Relaxed structures from a DFT study of interstitial H at the asymmetric 70° grain boundary (10 -6 -4 1)/(8 -6 -2 -9) in hcp Ru

They can include metastable forms and reference structures, such as a clean host or a free molecule. Learned potentials proposed many of the starting structures, and made any amorphous part.

The boundary with its guests taken out again (Ru236), relaxed in r2SCAN:
236
Lattice="9.7382 0 0.0007 4.1066 10.3436 -0.0036 1.8835 -5.0245 32.1969" pbc="T T T"
Ru 10.279 10.177 0.026
Ru 6.545 8.134 0.322
Ru 3.91 8.487 0.29
Ru 9.914 6.444 0.541
Ru 2.799 6.115 0.569
Ru 8.797 4.07 0.798
Ru 6.177 4.414 0.778
Ru 2.449 2.377 1.019
Ru 5.062 2.043 1.08
Ru 1.318 0.011 1.343
Ru 8.416 0.346 1.312
Ru 8.787 8.667 1.613
Ru 11.403 8.318 1.674
Ru 7.656 6.282 1.924
Ru 5.03 6.625 1.887
Ru 3.935 4.25 2.137
Ru 11.056 4.585 2.091
Ru 9.94 2.193 2.389
Ru 7.307 2.55 2.404
Ru 6.167 0.194 2.702
Ru 3.552 0.506 2.662
Ru 3.913 8.855 2.924
Ru 6.504 8.492 2.984
Ru 9.933 6.8 3.242
Ru 12.533 6.493 3.277
Ru 8.821 4.405 3.434
Ru 6.181 4.758 3.484
Ru 5.057 2.386 3.74
Ru 2.45 2.701 3.715
Ru 8.393 0.7 3.944
Ru 1.336 0.347 4.004
Ru 8.846 9 4.228
Ru 11.421 8.708 4.413
Ru 7.618 6.651 4.537
Ru 5.021 7.044 4.638
Ru 3.937 4.627 4.747
Ru 11.019 4.89 4.75
Ru 9.966 2.522 4.975
Ru 7.295 2.912 5.073
Ru 3.575 0.811 5.367
Ru 6.171 0.504 5.487
Ru 8.769 4.874 5.96
Ru 12.255 6.793 5.997
Ru 9.733 7.278 5.992
Ru 6.96 8.704 5.99
Ru 6.142 5.236 6.224
Ru 5.002 2.846 6.252
Ru 8.632 0.198 6.425
Ru 2.347 2.883 6.492
Ru 1.366 0.334 6.589
Ru 4.393 8.417 6.68
Ru 3.67 4.98 7.168
Ru 9.492 2.483 7.34
Ru 10.787 4.953 7.438
Ru 11.328 8.771 7.376
Ru 6.968 1.915 7.662
Ru 7.721 6.888 7.798
Ru 4.754 -1.058 7.999
Ru 7.95 4.326 8.14
Ru 4.215 1.545 8.152
Ru 5.143 6.586 8.465
Ru 6.209 8.962 8.529
Ru 5.487 3.934 8.578
Ru 1.653 1.343 8.784
Ru 12.169 6.318 9
Ru 2.761 3.619 9.064
Ru 8.801 0.898 9.23
Ru 13.317 8.622 9.244
Ru 9.537 5.893 9.521
Ru 6.157 0.5 9.702
Ru 9.949 3.284 9.669
Ru 10.675 8.298 9.795
Ru 6.909 5.533 10.094
Ru 7.298 2.828 10.155
Ru 3.553 0.112 10.271
Ru 8.046 7.9 10.268
Ru 4.674 2.488 10.643
Ru 4.303 5.164 10.573
Ru 10.683 -0.209 10.81
Ru 5.43 7.548 10.879
Ru 11.444 4.811 11.145
Ru 11.816 2.15 11.231
Ru 8.049 -0.586 11.372
Ru 12.551 7.177 11.43
Ru 9.183 1.774 11.718
Ru 8.803 4.425 11.673
Ru 5.418 -0.949 11.903
Ru 9.922 6.801 11.956
Ru 6.544 1.405 12.234
Ru 6.178 4.041 12.206
Ru 2.819 -1.31 12.434
Ru 7.305 6.433 12.5
Ru 3.568 3.678 12.734
Ru 3.938 1.052 12.777
Ru 9.932 -1.67 12.994
Ru 4.682 6.062 13.026
Ru 11.05 0.686 13.312
Ru 10.67 3.31 13.272
Ru 7.311 -2.04 13.528
Ru 11.797 5.687 13.576
Ru 8.43 0.313 13.846
Ru 8.048 2.932 13.796
Ru 9.175 5.322 14.111
Ru 8.799 7.932 14.063
Ru 5.432 2.569 14.339
Ru 5.808 -0.05 14.379
Ru 6.552 4.952 14.645
Ru 6.174 7.567 14.599
Ru 3.186 -0.421 14.912
Ru 2.812 2.203 14.872
Ru 13.294 7.191 15.134
Ru 3.933 4.578 15.182
Ru 9.925 1.833 15.409
Ru 10.303 -0.779 15.455
Ru 11.047 4.211 15.716
Ru 10.669 6.826 15.673
Ru 7.305 1.467 15.949
Ru 7.682 -1.151 15.991
Ru 8.425 3.84 16.246
Ru 8.048 6.458 16.204
Ru 5.061 -1.52 16.522
Ru 4.683 1.096 16.479
Ru 5.428 6.085 16.74
Ru 5.806 3.474 16.786
Ru 11.798 0.729 17.013
Ru 2.437 -1.885 17.061
Ru 12.919 3.104 17.323
Ru 12.544 5.728 17.283
Ru 9.178 0.355 17.55
Ru 9.557 -2.26 17.596
Ru 9.922 5.357 17.816
Ru 10.299 2.738 17.856
Ru 6.932 -2.626 18.131
Ru 6.555 -0.015 18.083
Ru 7.301 4.994 18.349
Ru 7.683 2.375 18.398
Ru 3.934 -0.38 18.618
Ru 8.42 7.347 18.667
Ru 5.06 1.997 18.923
Ru 4.68 4.62 18.883
Ru 11.048 -0.755 19.168
Ru 5.799 6.977 19.201
Ru 11.793 4.255 19.417
Ru 12.163 1.629 19.46
Ru 8.425 -1.126 19.695
Ru 12.912 6.617 19.76
Ru 9.552 1.266 19.988
Ru 9.187 3.901 19.961
Ru 5.809 -1.494 20.239
Ru 10.312 6.256 20.292
Ru 6.927 0.882 20.522
Ru 6.548 3.532 20.477
Ru 3.18 -1.87 20.765
Ru 7.682 5.892 20.823
Ru 4.287 0.496 21.05
Ru 3.914 3.157 20.964
Ru 10.3 -2.241 21.316
Ru 5.047 5.516 21.385
Ru 11.427 0.142 21.622
Ru 11.057 2.819 21.552
Ru 7.685 -2.593 21.927
Ru 12.178 5.195 21.924
Ru 8.433 2.479 22.04
Ru 8.821 -0.227 22.1
Ru 5.056 -2.991 22.4
Ru 5.782 2.023 22.526
Ru 9.573 4.807 22.493
Ru 6.193 -0.586 22.674
Ru 2.414 -3.316 22.95
Ru 6.929 4.409 22.965
Ru 12.97 1.688 23.13
Ru 3.561 -1.011 23.194
Ru 14.078 3.963 23.411
Ru 10.244 1.373 23.616
Ru 9.522 -3.655 23.666
Ru 10.588 -1.279 23.73
Ru 11.516 3.762 24.043
Ru 7.781 0.98 24.055
Ru 10.977 6.365 24.195
Ru 8.01 -1.581 24.397
Ru 8.763 3.392 24.533
Ru 4.402 -3.464 24.819
Ru 4.944 0.354 24.756
Ru 6.239 2.824 24.854
Ru 12.061 0.327 25.027
Ru 11.338 -3.111 25.515
Ru 14.364 4.972 25.606
Ru 13.384 2.423 25.703
Ru 7.098 5.109 25.77
Ru 10.728 2.461 25.943
Ru 9.588 0.071 25.971
Ru 8.771 -3.397 26.204
Ru 5.998 -1.971 26.203
Ru 3.476 -1.486 26.198
Ru 6.962 0.433 26.234
Ru 9.559 4.803 26.708
Ru 12.155 4.495 26.828
Ru 8.436 2.395 27.122
Ru 5.765 2.785 27.22
Ru 4.712 0.417 27.445
Ru 11.794 0.68 27.448
Ru 10.71 -1.737 27.557
Ru 8.112 -1.344 27.658
Ru 4.309 -3.401 27.782
Ru 6.884 -3.693 27.967
Ru 14.395 4.96 28.191
Ru 7.338 4.607 28.251
Ru 13.28 2.606 28.48
Ru 10.673 2.921 28.455
Ru 9.55 0.549 28.711
Ru 6.909 0.902 28.76
Ru 3.198 -1.186 28.918
Ru 5.797 -1.494 28.953
Ru 9.226 -3.186 29.211
Ru 11.818 -3.548 29.271
Ru 12.178 4.801 29.533
Ru 9.564 5.112 29.493
Ru 8.423 2.757 29.791
Ru 5.791 3.114 29.806
Ru 4.675 0.722 30.104
Ru 11.796 1.057 30.058
Ru 10.701 -1.318 30.308
Ru 8.074 -0.975 30.271
Ru 4.327 -3.012 30.521
Ru 6.944 -3.36 30.582
Ru 7.315 4.961 30.883
Ru 14.412 5.296 30.852
Ru 10.669 3.264 31.115
Ru 13.282 2.93 31.176
Ru 9.554 0.892 31.417
Ru 6.934 1.237 31.397
Ru 12.932 -0.808 31.625
Ru 5.817 -1.137 31.654
Ru 11.82 -3.18 31.905
Ru 9.186 -2.827 31.873
Ru 5.452 -4.871 32.168
